Relaxed point defects in Ag2MgSiS4 (Pc)

Each is one defect in a periodic cell, named by the atoms that it adds and removes. Nearby atoms may have rearranged, and its site needn't be the most stable one. Unless it was free, the lattice is the bulk crystal's, which may come from another functional.

One interstitial Si atom (Ag16Mg8S32Si9, charge +4), loosely relaxed in r2SCAN:
65
Lattice="-6.4818 6.7288 7.9117 6.4818 6.7288 -7.9117 -6.5601 6.7288 -7.9276" pbc="T T T"
S -2.312 14.717 -11.783
S 0.658 9.157 -10.35
Ag -3.258 8.954 -10.099
Mg 0.022 11.49 -10.093
Ag 3.131 8.866 -9.873
S -2.412 11.3 -9.824
Ag -3.341 15.718 -9.696
Ag 0.758 7.631 -8.51
S 1.108 12.138 -8.056
Si -3.139 12.153 -8.071
S -5.264 11.859 -7.959
S 3.858 7.445 -7.903
Ag -6.536 14.233 -7.911
S -2.516 14.121 -7.795
S -2.669 7.749 -7.73
Mg -4.554 9.467 -7.422
S -2.596 10.86 -6.183
Si -1.743 8.841 -6.094
Mg 4.23 8.958 -6.055
S 0.374 8.86 -5.881
Ag -6.823 11.749 -5.871
Ag -0.014 11.703 -5.915
S -5.722 15.53 -5.887
Mg -3.276 15.58 -5.947
Ag -6.605 17.924 -5.929
S -6.275 9.056 -5.785
S -5.806 6.051 -4.093
S -2.195 8.088 -4.14
S -8.592 14.641 -4.112
Si -6.469 14.69 -4.08
Ag 3.193 5.697 -4.048
S 0.662 5.934 -3.962
S -2.035 14.811 -4.012
Si -0.008 7.919 -3.919
Si -6.665 7.974 -3.941
S -5.717 12.704 -3.876
Ag -3.319 5.725 -3.796
Ag -9.831 12.456 -3.759
S 0.699 12.621 -3.772
Ag -3.308 12.815 -3.303
S 0.774 2.256 -2.155
S 0.675 8.898 -2.187
S -5.946 8.974 -2.213
Mg -0.037 4.596 -2.073
Mg -6.501 11.345 -1.986
Ag -3.502 8.847 -1.939
Mg 0 11.255 -1.88
S -2.449 4.523 -1.755
S -2.44 11.167 -1.668
S -8.946 11.406 -1.617
Ag -0.128 0.93 -0.171
S -2.502 7.502 -0.09
Si -3.249 5.508 -0.038
S -11.859 12.251 0.016
Ag -6.452 7.722 0.06
S -5.364 12.06 0.054
Si -3.22 12.111 0.077
Si -9.759 12.211 0.153
S -2.706 4.602 1.807
S -2.539 11.146 1.828
Mg -3.192 8.785 1.877
S -9.101 11.259 1.902
Ag -6.608 11.142 2.047
S -5.625 8.816 2.237
Si -6.409 7.914 3.985

One interstitial Si atom (Ag16Mg8S32Si9, charge +3, atomic moments summing to 0.6 μB), relaxed in r2SCAN:
65
Lattice="-6.4818 6.7288 7.9117 6.4818 6.7288 -7.9117 -6.5601 6.7288 -7.9276" pbc="T T T"
S -2.291 14.653 -11.829
S 0.613 9.14 -10.264
Mg -0.012 11.491 -10.023
Ag 3.09 8.839 -9.889
Ag -3.261 8.94 -9.92
Ag -3.379 15.815 -9.871
S -2.435 11.326 -9.666
Ag 0.739 7.752 -8.281
S 3.927 7.425 -7.969
S -5.34 11.881 -7.99
S 1.057 12.148 -7.966
Si -3.209 12.298 -7.953
S -2.612 14.305 -7.904
S -5.411 18.918 -7.929
Ag -6.602 14.215 -7.81
S -2.668 7.692 -7.699
Mg -4.36 9.581 -7.177
Si -1.368 8.873 -6.204
Mg 4.189 8.919 -6.088
S -2.763 11.227 -6.1
Mg -3.294 15.621 -5.953
Ag -0.214 11.307 -5.936
Ag -6.816 11.79 -5.895
Ag -6.614 17.946 -5.905
S -6.277 9.033 -5.807
S -5.747 15.544 -5.813
S 0.82 8.764 -5.695
S -2.007 8.121 -4.251
S -8.643 14.719 -4.056
Ag 3.243 5.587 -3.969
S -5.785 6.026 -4.049
Si -6.646 7.956 -3.957
Si -6.518 14.703 -4.017
S -2.08 14.782 -4.03
Ag -3.258 5.818 -3.863
S 0.7 5.84 -3.894
S 0.651 12.568 -3.907
Si 0.124 7.852 -3.842
Ag -9.875 12.498 -3.837
S -5.785 12.71 -3.842
Ag -3.309 12.67 -3.54
S -5.894 8.976 -2.253
S 0.761 2.19 -2.231
Ag -3.415 8.794 -2.068
S 0.663 8.862 -2.081
Mg -0.094 4.495 -2.05
Mg -6.528 11.328 -1.972
Mg -0.004 11.256 -1.95
S -2.523 4.537 -1.777
S -2.45 11.162 -1.729
S -8.966 11.451 -1.679
Ag -0.014 0.969 -0.15
S -2.563 7.505 -0.082
Si -3.292 5.503 -0.031
Ag -6.535 7.73 -0.016
S -5.352 12.083 0.018
Si -3.21 12.115 0.022
Si -9.786 12.243 0.105
S -2.69 4.58 1.79
S -2.546 11.149 1.786
Mg -3.232 8.799 1.889
S -9.099 11.275 1.852
Ag -6.596 11.169 2.022
S -5.673 8.802 2.176
Si -6.448 7.878 3.921

S in place of one Ag atom (Ag15Mg8S33Si8, charge +1), loosely relaxed in r2SCAN:
64
Lattice="-6.4818 6.7288 7.9117 6.4818 6.7288 -7.9117 -6.5601 6.7288 -7.9276" pbc="T T T"
Ag -3.149 12.52 -11.881
S -2.076 14.806 -11.929
S 0.588 8.943 -10.097
Mg -0.01 11.33 -9.985
Ag -3.445 8.924 -9.917
Ag 3.1 8.911 -9.931
S -2.451 11.27 -9.73
S -3.979 16.032 -9.503
S -5.333 12.122 -8.079
S -2.589 7.417 -8.02
S 3.897 7.473 -7.971
Si -3.2 12.206 -7.971
S 1.148 12.167 -8.02
Ag -0.028 7.677 -7.933
S -2.478 14.186 -7.876
S -5.546 18.936 -7.898
Ag -6.67 14.068 -7.344
S -2.598 11.165 -6.205
Mg -3.228 8.801 -6.07
Mg 3.354 8.782 -6.007
Ag -6.562 11.274 -6.003
Ag -0.106 11.326 -5.979
Mg -3.303 15.541 -6.038
S 0.879 8.92 -5.863
Ag -6.771 18.002 -5.857
S -5.662 8.868 -5.796
S -5.739 15.64 -5.663
Si -6.471 7.916 -4.062
Si 0.123 8.005 -4.136
S -1.991 8.08 -4.064
S -2.163 14.734 -4.055
Ag -3.199 5.796 -3.982
S -5.742 5.909 -3.994
Ag -3.324 12.431 -4.028
S 0.68 12.714 -3.988
S -8.68 14.72 -4.026
S 0.845 6.036 -3.922
S -5.889 12.63 -3.932
Si -6.544 14.666 -3.945
S 0.621 2.266 -2.266
S -5.778 8.903 -2.277
S 0.596 9.213 -2.271
Mg -0.001 4.634 -2.093
Mg -6.559 11.177 -2.101
Ag -3.283 8.811 -1.977
Mg -0.153 11.635 -2.003
S -9.343 11.172 -1.895
S -2.44 4.579 -1.839
S -2.543 11.276 -1.831
Si -3.214 5.478 -0.069
S -5.452 12.086 -0.125
Si -3.318 12.2 -0.075
Ag -0.042 1.097 -0.036
S -2.52 7.499 0.034
Ag -6.439 7.749 -0.032
Si -9.923 12.211 -0.003
S -2.521 4.432 1.665
S -9.128 11.19 1.674
S -2.673 11.211 1.709
Mg -3.297 8.852 1.933
S -5.75 8.961 2.138
Ag -6.613 11.417 2.059
Ag -3.267 5.736 3.721
Si -6.517 7.995 3.87

S in place of one Mg atom (Ag16Mg7S33Si8, charge +2), loosely relaxed in r2SCAN:
64
Lattice="-6.4818 6.7288 7.9117 6.4818 6.7288 -7.9117 -6.5601 6.7288 -7.9276" pbc="T T T"
S -2.273 14.764 -11.952
Ag -3.267 12.399 -11.9
S 0.594 12.71 -11.927
S 0.617 9.011 -10.151
Mg -0.059 11.373 -9.982
Ag -3.495 15.739 -9.958
Ag 3.113 8.894 -9.9
Ag -3.358 8.892 -9.784
S -2.497 11.316 -9.681
S 3.957 7.488 -7.95
Ag 0.119 7.775 -7.966
S -5.385 12.16 -8.018
S 1.138 12.193 -8.034
Si -3.258 12.331 -7.966
S -2.619 14.364 -8.002
S -5.435 18.881 -7.981
Ag -6.525 7.732 -7.852
S -2.465 7.431 -7.793
Ag -6.587 14.36 -7.803
Mg 3.273 8.873 -6.069
S -2.585 11.464 -6.147
S -2.978 8.511 -6.039
Ag -6.64 11.339 -5.958
Ag -0.134 11.444 -5.964
Mg -3.304 15.526 -5.97
Ag -6.674 18.003 -5.943
S -5.925 8.964 -5.766
S 0.795 8.975 -5.806
S -5.757 15.623 -5.741
S -2.145 7.856 -4.271
Si 0.145 7.938 -4.097
S 0.723 5.915 -4.037
Si -6.624 7.988 -4.013
Ag -3.301 12.521 -3.97
Si -6.544 14.702 -3.983
S -2.096 14.749 -4.004
S -8.674 14.788 -3.991
S -5.847 12.691 -3.949
S 0.723 12.65 -3.917
Ag -3.405 5.596 -3.848
S 0.52 8.91 -2.257
S 0.69 2.217 -2.193
S -5.915 8.956 -2.247
Mg 0.049 4.597 -2.069
Ag -3.411 8.871 -2.079
Mg -6.526 11.317 -2.054
Mg -0.052 11.314 -2.045
S -2.408 4.568 -1.786
S -2.5 11.271 -1.833
S -8.992 11.394 -1.768
Si -3.224 5.543 -0.07
S -2.548 7.566 -0.068
S -5.386 12.158 -0.095
Si -3.253 12.212 -0.062
Ag -6.555 7.732 0.008
Si -9.815 12.091 0.041
S -2.574 4.528 1.712
S -2.608 11.202 1.703
S -9.127 11.176 1.81
Mg -3.244 8.843 1.913
Ag -6.612 11.225 1.914
S -5.692 8.855 2.177
Ag -3.238 5.76 3.888
Si -6.443 7.94 3.944

S in place of one Mg atom (Ag16Mg7S33Si8, charge -2), loosely relaxed in r2SCAN:
64
Lattice="-6.4818 6.7288 7.9117 6.4818 6.7288 -7.9117 -6.5601 6.7288 -7.9276" pbc="T T T"
S -2.181 14.76 -11.978
S 0.6 12.623 -11.783
S 0.541 8.929 -10.121
S -2.676 11.277 -10.121
Mg -0.208 11.283 -9.904
Ag -3.508 15.513 -9.933
Ag -3.401 8.744 -9.767
Ag 3.033 8.804 -9.821
Si -3.356 12.118 -8.291
S -5.484 12.244 -8.093
S -2.612 14.106 -8.025
S -5.447 18.752 -8.042
S 4 7.45 -7.911
Ag -0.218 7.656 -7.865
S 1.06 12.061 -7.926
S -2.697 7.394 -7.809
Ag -6.446 7.652 -7.739
S -2.602 10.668 -6.948
Ag -6.507 11.082 -6.053
Mg 3.284 8.837 -6.034
Mg -3.264 15.402 -6.046
Ag -6.581 18.03 -5.908
S 0.86 8.769 -5.782
S -5.584 8.801 -5.665
S -5.734 15.556 -5.736
Ag 0.44 11.192 -5.522
S -1.988 11.897 -5.425
S -2.156 8.121 -4.353
Ag 3.095 5.83 -4.209
Si -0.118 7.921 -4.051
S -8.695 14.745 -4.061
Ag -3.315 5.925 -3.974
S 0.583 5.898 -3.977
Si -6.52 7.946 -4.018
Ag -9.593 12.319 -4.004
S -5.964 12.617 -3.959
Si -6.574 14.659 -3.994
S -2.099 14.888 -3.97
Ag -3.521 12.559 -3.604
Ag -3.353 8.699 -2.256
S 0.574 8.932 -2.277
S -5.89 8.905 -2.187
S 0.634 2.318 -2.136
Mg -0.137 4.615 -2.052
Mg -0.076 11.29 -2.098
Mg -6.552 11.257 -2.009
S -2.581 4.561 -1.846
S -8.996 11.155 -1.81
S -2.499 11.189 -1.73
Si -3.299 5.48 -0.072
Si -9.782 12.151 -0.07
S -5.369 12.156 -0.075
S -2.644 7.513 -0.043
Ag -6.549 7.643 0.014
Ag -0.092 7.8 -0.004
Si -3.238 12.178 -0.019
S -2.514 4.47 1.654
S -9.193 11.075 1.697
S -2.564 11.169 1.732
Mg -3.298 8.833 1.904
Ag -6.714 11.282 1.921
S -5.73 8.872 2.181
Si -6.459 8.033 4.011
S -5.569 6.115 4.232

S in place of one Mg atom (Ag16Mg7S33Si8, charge -4), loosely relaxed in r2SCAN:
64
Lattice="-6.4818 6.7288 7.9117 6.4818 6.7288 -7.9117 -6.5601 6.7288 -7.9276" pbc="T T T"
S -2.13 14.832 -12.098
S 0.562 12.604 -11.602
S -2.774 11.383 -10.177
S 0.552 8.92 -10.089
Ag -3.583 15.495 -10.104
Ag 3.036 8.806 -9.911
Ag -3.204 8.883 -9.697
Mg -0.402 11.209 -9.572
S -2.407 14.194 -8.327
S -5.345 12.01 -8.165
S 3.99 7.463 -7.958
Si -3.108 12.108 -8.019
S -5.49 18.733 -8.024
S 1.26 12.08 -7.866
S -2.694 7.305 -7.802
Ag -6.45 7.656 -7.713
Ag -0.218 7.745 -7.749
Ag -6.447 14.197 -7.704
S -1.68 10.615 -7.454
Mg 3.243 8.901 -6.096
Mg -3.214 15.115 -6.145
Ag -6.334 11.112 -5.996
S -3.41 12.721 -5.819
Ag -6.492 18.05 -5.775
S 0.849 8.91 -5.709
S -5.73 15.564 -5.665
S -5.494 8.737 -5.641
Ag -1.006 11.824 -5.421
S -2.177 8.141 -4.389
Ag 3.039 5.989 -4.181
S 0.524 5.88 -4.101
Si -0.122 7.926 -4.09
Si -6.484 7.926 -4
S -8.704 14.737 -4.038
S -1.964 15.221 -4
S 0.671 12.682 -3.919
Si -6.576 14.627 -3.94
S -6.051 12.581 -3.815
Ag -3.372 6.025 -3.75
Ag -3.407 11.897 -3.596
Mg 0.038 4.498 -2.15
Ag -3.337 8.642 -2.236
S 0.515 8.822 -2.233
S -5.862 8.948 -2.189
S 0.783 2.161 -2.104
Mg 0.003 11.205 -2.088
S -9.12 11.169 -1.915
Mg -6.678 11.24 -1.927
S -2.416 4.556 -1.817
S -2.415 11.089 -1.601
Si -3.145 5.501 -0.05
Si -9.811 12.078 -0.091
S -5.359 12.169 -0.068
S -2.451 7.533 -0.036
Si -3.236 12.189 0.027
Ag -6.421 7.578 0.093
S -9.245 10.919 1.599
S -2.372 4.476 1.674
Ag -6.795 11.196 1.834
S -2.525 11.243 1.781
Mg -3.158 8.868 1.891
S -5.576 8.874 2.22
Ag -3.226 5.657 3.814
Si -6.418 8.033 4.017

S in place of one Mg atom (Ag16Mg7S33Si8, charge +1, atomic moments summing to 0.7 μB), relaxed in r2SCAN:
64
Lattice="-6.4818 6.7288 7.9117 6.4818 6.7288 -7.9117 -6.5601 6.7288 -7.9276" pbc="T T T"
Ag -3.27 12.382 -11.88
S 0.579 12.715 -11.924
S -2.279 14.746 -11.947
S 0.618 9.032 -10.161
Mg -0.078 11.389 -9.985
Ag -3.533 15.729 -9.974
Ag 3.112 8.89 -9.878
Ag -3.343 8.877 -9.753
S -2.506 11.313 -9.661
Ag 0.2 7.785 -7.978
S -5.395 12.186 -8.032
S 1.128 12.196 -8.04
S -2.625 14.382 -8.023
S -5.433 18.891 -7.993
S 3.944 7.478 -7.935
Ag -6.543 7.755 -7.855
Si -3.263 12.344 -7.942
S -2.393 7.363 -7.815
Ag -6.603 14.379 -7.801
S -2.859 8.494 -6.08
Mg 3.279 8.878 -6.05
S -2.624 11.491 -6.132
Ag -6.641 11.387 -5.959
Ag -0.164 11.45 -5.986
Mg -3.3 15.501 -5.98
Ag -6.672 18.01 -5.953
S -5.929 8.988 -5.767
S 0.801 8.978 -5.795
S -5.753 15.623 -5.737
S -2.12 7.806 -4.28
Si 0.127 7.935 -4.096
S 0.73 5.911 -4.027
Si -6.627 8.004 -4.041
Si -6.543 14.707 -3.982
S -8.673 14.796 -3.988
S -2.091 14.795 -4
Ag -3.427 5.567 -3.858
Ag -3.313 12.554 -3.93
S -5.853 12.698 -3.928
S 0.713 12.653 -3.926
S 0.504 8.917 -2.257
S -5.914 8.952 -2.258
S 0.704 2.218 -2.19
Mg 0.046 4.592 -2.064
Ag -3.401 8.856 -2.116
Mg -6.531 11.305 -2.054
Mg -0.047 11.32 -2.049
S -2.415 4.566 -1.781
S -2.494 11.266 -1.828
S -8.994 11.364 -1.779
Si -3.233 5.538 -0.066
S -2.562 7.566 -0.073
S -5.383 12.135 -0.091
Si -3.252 12.197 -0.06
Ag -6.562 7.742 0.004
Si -9.813 12.083 0.028
S -2.586 4.539 1.716
S -2.603 11.191 1.706
S -9.136 11.15 1.797
Mg -3.243 8.836 1.914
Ag -6.619 11.223 1.932
S -5.685 8.852 2.181
Ag -3.24 5.766 3.907
Si -6.446 7.945 3.951

S in place of one Mg atom (Ag16Mg7S33Si8, charge -1, atomic moments summing to 0.7 μB), relaxed in r2SCAN:
64
Lattice="-6.4818 6.7288 7.9117 6.4818 6.7288 -7.9117 -6.5601 6.7288 -7.9276" pbc="T T T"
S -2.196 14.728 -11.94
S 0.626 12.635 -11.833
S 0.539 8.911 -10.138
S -2.615 11.253 -9.963
Mg -0.134 11.28 -9.978
Ag -3.443 15.502 -9.854
Ag -3.398 8.727 -9.825
Ag 3.028 8.804 -9.836
Si -3.41 12.156 -8.222
S -5.528 12.22 -8.105
S -5.427 18.785 -8.055
S 1.057 12.088 -7.98
S 3.981 7.445 -7.924
Ag -0.219 7.615 -7.868
S -2.59 14.086 -7.908
S -2.696 7.45 -7.824
Ag -6.496 7.633 -7.731
S -2.895 10.681 -6.7
Mg -3.33 15.526 -6.066
Mg 3.3 8.806 -6.016
Ag -6.564 11.13 -6.012
Ag -6.606 18.05 -5.943
S 0.864 8.75 -5.798
S -5.779 15.576 -5.774
S -5.651 8.824 -5.692
Ag 0.493 11.196 -5.64
S -1.954 11.742 -5.31
S -2.127 8.11 -4.349
Ag 3.146 5.764 -4.113
S -8.682 14.696 -4.078
Ag -3.286 5.918 -3.984
S 0.622 5.886 -3.979
Si -6.535 7.946 -4.031
Si -0.09 7.906 -4.046
Ag -9.68 12.323 -3.975
S -5.853 12.628 -3.991
Si -6.558 14.649 -4.019
S -2.116 14.939 -4.027
Ag -3.404 12.804 -3.47
Ag -3.351 8.663 -2.268
S 0.629 8.927 -2.286
S 0.64 2.266 -2.174
S -5.88 8.914 -2.215
Mg -0.135 4.572 -2.094
Mg -6.54 11.264 -2.054
Mg -0.073 11.257 -2.051
S -2.576 4.54 -1.849
S -8.984 11.176 -1.81
S -2.504 11.177 -1.736
Si -3.29 5.471 -0.081
S -2.637 7.5 -0.06
Ag -0.095 7.805 -0.053
S -5.376 12.137 -0.097
Si -9.765 12.201 -0.081
Ag -6.517 7.692 -0.036
Si -3.249 12.169 -0.015
S -2.562 4.466 1.672
S -9.171 11.142 1.693
S -2.578 11.168 1.74
Mg -3.274 8.819 1.893
Ag -6.687 11.286 1.922
S -5.717 8.861 2.156
Si -6.469 8.028 3.965
S -5.679 6.05 4.153

S in place of one Mg atom (Ag16Mg7S33Si8, charge -3, atomic moments summing to 0.8 μB), loosely relaxed in r2SCAN:
64
Lattice="-6.4818 6.7288 7.9117 6.4818 6.7288 -7.9117 -6.5601 6.7288 -7.9276" pbc="T T T"
S -2.154 14.8 -12.089
S 0.574 12.599 -11.658
S -2.836 11.431 -10.232
S 0.558 8.909 -10.098
Ag -3.595 15.562 -10.125
Ag 3.028 8.804 -9.862
Mg -0.398 11.234 -9.732
Ag -3.092 8.966 -9.539
S -2.454 14.199 -8.36
S -5.324 12.027 -8.04
Si -3.13 12.14 -8.043
S -5.481 18.747 -8.013
S 3.988 7.486 -7.908
S 1.205 12.075 -7.92
Ag -6.429 7.693 -7.769
Ag -6.484 14.252 -7.767
S -2.666 7.252 -7.746
Ag -0.184 7.658 -7.708
S -1.777 10.497 -7.66
Mg 3.202 8.922 -6.061
Mg -3.122 15.023 -6.11
Ag -6.451 11.022 -6.006
S -2.956 12.544 -5.773
Ag -6.433 17.95 -5.794
S -5.503 8.732 -5.655
S 0.777 8.973 -5.673
Ag -0.608 11.494 -5.737
S -5.644 15.48 -5.681
Ag 3 5.97 -4.316
S -2.22 8.178 -4.339
S 0.497 5.91 -4.069
Si -6.502 7.925 -4.023
Si -0.176 7.948 -4.033
Si -6.567 14.639 -3.959
S -8.693 14.809 -4.004
S -6.12 12.562 -3.886
S 0.645 12.663 -3.924
S -1.974 15.194 -3.937
Ag -3.362 6.066 -3.625
Ag -3.7 12.197 -3.483
Ag -3.353 8.73 -2.171
S 0.497 8.841 -2.192
S -5.887 8.947 -2.208
S 0.851 2.163 -2.132
Mg 0.096 4.513 -2.084
Mg -0.01 11.229 -2.059
S -9.114 11.188 -1.926
Mg -6.67 11.245 -1.928
S -2.389 4.554 -1.761
S -2.444 11.193 -1.694
Si -9.803 12.03 -0.073
S -5.348 12.148 -0.052
Si -3.175 5.503 -0.024
S -2.493 7.536 -0.012
Ag -6.447 7.619 0.039
Si -3.216 12.201 0.009
S -9.24 10.85 1.595
S -2.462 4.512 1.738
S -2.484 11.211 1.735
Mg -3.199 8.866 1.913
Ag -6.808 11.196 1.863
S -5.619 8.855 2.203
Ag -3.262 5.767 3.886
Si -6.422 8.018 4.017

S in place of one Si atom (Ag16Mg8S33Si7, charge +2), loosely relaxed in r2SCAN:
64
Lattice="-6.4818 6.7288 7.9117 6.4818 6.7288 -7.9117 -6.5601 6.7288 -7.9276" pbc="T T T"
S -2.143 14.736 -11.948
S 0.592 8.965 -10.157
Mg -0.073 11.313 -9.997
Ag -3.392 15.602 -9.955
Ag 3.084 8.847 -9.901
Ag -3.368 8.909 -9.936
S -2.503 11.33 -9.732
S 1.113 12.139 -8.068
S -5.418 12.172 -8.039
Si -3.288 12.241 -7.966
S -5.422 18.884 -7.988
S -2.588 7.519 -7.94
S 3.92 7.493 -7.911
Ag -0.025 7.675 -7.903
S -2.603 14.265 -7.923
S -2.663 11.242 -6.182
Mg 3.197 8.899 -6.076
Mg -3.187 8.868 -6.028
Ag -6.654 11.391 -6.009
Ag -0.144 11.352 -5.964
Mg -3.308 15.587 -5.983
Ag -6.634 18.015 -5.888
S -5.829 8.908 -5.772
S 0.767 8.916 -5.766
S -5.766 15.636 -5.775
S -5.735 6.044 -4.062
S -6.488 8.012 -4.059
S -8.653 14.722 -4.061
Ag -3.188 5.688 -3.987
Ag 3.24 5.739 -3.974
S 0.73 5.954 -3.972
S -2.105 8.02 -4.041
Si 0.034 7.965 -4.01
S -5.796 12.679 -3.996
Si -6.531 14.687 -4.019
S -2.115 14.777 -4.028
Ag -3.251 12.505 -3.892
S 0.688 12.676 -3.945
S -5.864 8.903 -2.343
S 0.677 2.257 -2.19
S 0.692 8.961 -2.236
Mg -0.028 4.605 -2.071
Mg -6.572 11.418 -2.09
Ag -3.384 8.851 -2.017
Mg -0.01 11.321 -2.044
S -2.484 4.554 -1.818
S -8.992 11.286 -1.799
S -2.47 11.252 -1.791
Ag -0.045 0.942 -0.139
Si -3.242 5.51 -0.067
S -5.373 12.093 -0.109
Si -9.775 12.237 -0.05
S -2.575 7.534 -0.023
Ag -0.026 7.74 -0.017
Si -3.243 12.199 -0.044
Ag -6.669 7.41 0.564
S -2.595 4.512 1.713
S -9.125 11.221 1.719
S -2.58 11.218 1.737
Mg -3.243 8.853 1.919
Ag -6.636 11.353 1.974
S -5.68 8.956 2.241
Ag -3.262 5.726 3.974
Si -6.47 7.972 3.961

S in place of one Si atom (Ag16Mg8S33Si7, charge +1, atomic moments summing to 0.7 μB), loosely relaxed in r2SCAN:
64
Lattice="-6.4818 6.7288 7.9117 6.4818 6.7288 -7.9117 -6.5601 6.7288 -7.9276" pbc="T T T"
S -2.534 15.024 -11.907
S 0.587 8.953 -10.146
Mg -0.042 11.336 -10.066
Ag 3.081 8.868 -9.893
Ag -3.36 8.974 -9.938
S -2.489 11.383 -9.792
Ag -3.563 15.629 -9.761
S 1.129 12.111 -8.098
S -2.602 7.516 -7.955
S -5.388 12.165 -8.031
Si -3.257 12.243 -7.993
S -5.421 18.86 -7.993
S 3.909 7.507 -7.906
Ag -0.043 7.559 -7.941
Ag -6.585 7.656 -7.86
S -2.57 14.265 -7.899
S -2.626 11.237 -6.217
Mg 3.068 8.898 -6.085
Mg -3.169 8.861 -6.029
Ag -6.709 11.406 -6.018
Ag -0.105 11.371 -5.981
Mg -3.315 15.571 -5.981
S 0.634 8.899 -5.81
S -5.765 15.645 -5.757
Ag -6.645 18.081 -5.844
S -5.708 8.906 -5.677
S -8.648 14.725 -4.056
Ag -2.965 5.569 -4.01
S -5.495 5.971 -4.032
S 0.699 5.952 -3.971
Ag 3.283 5.954 -4.035
S -6.431 7.888 -4.049
S -2.163 7.999 -4.026
Si -0.028 7.956 -4.015
Ag -3.244 12.513 -3.959
S -5.799 12.657 -3.99
S 0.689 12.681 -3.957
Si -6.522 14.675 -4.01
S -2.112 14.792 -4.022
S -5.867 8.81 -2.288
S 0.56 8.964 -2.227
S 0.663 2.211 -2.145
Mg 0.028 4.585 -2.066
Mg -6.575 11.286 -2.135
Mg -0.019 11.342 -2.052
Ag -3.371 8.899 -1.988
S -2.415 4.536 -1.775
S -9.01 11.284 -1.829
S -2.462 11.285 -1.812
S -5.361 12.028 -0.159
Si -3.228 5.518 -0.069
Si -9.772 12.232 -0.082
Si -3.232 12.207 -0.053
S -2.579 7.544 -0.004
Ag -0.038 7.697 0.042
Ag -6.566 7.451 0.391
S -9.092 11.174 1.647
S -2.628 4.503 1.706
S -2.578 11.241 1.742
Mg -3.244 8.875 1.933
Ag -6.62 11.379 1.942
S -5.684 8.96 2.24
Ag -3.26 5.741 3.953
Si -6.463 7.977 3.971

Ag in place of one S atom (Ag17Mg8S31Si8, charge +1), loosely relaxed in r2SCAN:
64
Lattice="-6.4818 6.7288 7.9117 6.4818 6.7288 -7.9117 -6.5601 6.7288 -7.9276" pbc="T T T"
S -2.1 14.891 -12.077
Ag -3.183 12.647 -11.737
S 0.605 9.119 -10.264
Mg -0.08 11.501 -10.052
Ag -3.427 8.907 -10.011
Ag 3.086 8.837 -9.905
Ag -3.278 15.438 -9.939
S -2.507 11.249 -9.63
Ag 0.024 7.641 -8.275
S -2.572 7.507 -8.033
S -5.486 11.993 -7.958
S 1.032 12.083 -7.985
S 3.913 7.534 -7.872
Si -3.358 12.143 -7.91
S -5.398 18.928 -7.923
S -2.673 14.143 -7.823
Mg -1.919 8.824 -6.174
S -2.829 11.089 -6.075
Mg 3.123 8.883 -6.016
Mg -3.344 15.618 -6.001
Ag -0.223 11.422 -5.875
Ag -6.895 11.705 -5.895
S -5.798 15.615 -5.824
Ag -6.657 18.079 -5.849
S 0.608 8.862 -5.742
Ag -5.057 9.584 -5.597
Si -6.408 8.192 -4.128
S -8.668 14.709 -4.095
S -2.148 14.756 -4.064
S -5.805 6.105 -4.016
Si -6.543 14.731 -4.038
Ag -3.339 5.67 -3.944
S 0.795 5.916 -3.904
S -2.107 7.944 -3.947
Si 0.016 7.895 -3.871
Ag -9.834 12.448 -3.865
S -5.819 12.71 -3.875
S 0.664 12.656 -3.884
Ag -3.292 12.547 -3.696
S 0.649 2.271 -2.271
S 0.742 8.924 -2.159
Mg -0.094 4.595 -2.056
S -5.959 8.964 -2.129
Ag -3.476 8.913 -2.006
Mg -6.57 11.313 -1.973
Mg 0.033 11.282 -1.952
S -2.526 4.541 -1.768
S -9.027 11.22 -1.764
S -2.421 11.251 -1.682
Ag -0.073 0.903 -0.238
Si -3.322 5.504 -0.038
S -2.606 7.511 -0.02
Ag -6.608 7.637 -0.01
Ag -0.053 7.585 0.013
Si -9.743 12.21 -0.022
S -5.362 12.16 -0.024
Si -3.227 12.222 0.043
S -2.711 4.502 1.748
S -9.077 11.229 1.747
S -2.608 11.254 1.834
Mg -3.277 8.883 1.896
Ag -6.576 11.277 2.047
S -5.738 8.828 2.124
Si -6.502 7.948 3.9

Ag in place of one S atom (Ag17Mg8S31Si8, charge +3), loosely relaxed in r2SCAN:
64
Lattice="-6.4818 6.7288 7.9117 6.4818 6.7288 -7.9117 -6.5601 6.7288 -7.9276" pbc="T T T"
S 0.632 12.725 -11.966
S -2.324 14.74 -11.94
S 0.674 9.058 -10.265
Ag -3.41 8.906 -10.056
Mg -0.096 11.338 -10.022
Ag 3.17 8.815 -9.862
Ag -3.52 15.524 -9.807
S -2.506 11.264 -9.71
Ag -0.004 7.519 -8.389
S -2.538 7.483 -8.126
S -5.432 11.993 -7.995
S 1.061 12.048 -8.038
Si -3.323 12.165 -7.975
S -2.617 14.175 -7.908
S -5.439 18.999 -7.921
S 3.866 7.495 -7.818
Mg -1.902 8.841 -6.289
S -2.618 11.175 -6.179
Mg 3.085 8.937 -6.047
Ag -6.833 11.865 -5.968
Mg -3.318 15.605 -6.047
Ag -6.675 17.914 -6.019
S -5.761 15.567 -5.863
Ag -0.058 11.388 -5.837
S 0.624 8.86 -5.745
Ag -4.299 10.323 -4.617
S -2.15 7.946 -4.074
S -8.639 14.71 -4.115
Si -6.527 14.749 -4.066
S -2.115 14.842 -4.086
Ag -3.264 5.637 -3.951
Ag 3.196 5.634 -3.919
S 0.698 5.922 -3.927
Si -0.027 7.906 -3.912
Ag -9.824 12.468 -3.857
S -5.829 12.727 -3.874
S 0.686 12.702 -3.867
Si -6.809 7.771 -3.727
Ag -3.351 12.808 -3.416
S -5.7 9.278 -2.871
S 0.685 2.315 -2.282
Mg -0.104 4.613 -2.057
S 0.579 8.92 -2.148
Ag -3.275 8.88 -1.984
Mg 0.033 11.315 -1.959
Mg -6.703 11.438 -1.991
S -2.529 4.528 -1.784
S -9.096 11.178 -1.775
S -2.43 11.27 -1.687
Ag -0.223 0.844 -0.538
Si -3.297 5.478 -0.045
S -2.621 7.494 -0.025
Ag -0.071 7.549 -0.003
S -5.395 12.047 -0.032
Si -9.785 12.23 -0.043
Si -3.27 12.187 0.051
Ag -6.701 7.31 0.566
S -9.153 11.241 1.73
S -2.648 4.516 1.758
S -2.611 11.198 1.809
Mg -3.276 8.842 1.895
Ag -6.68 11.315 2.039
S -5.713 8.919 2.155
Si -6.472 7.995 3.909
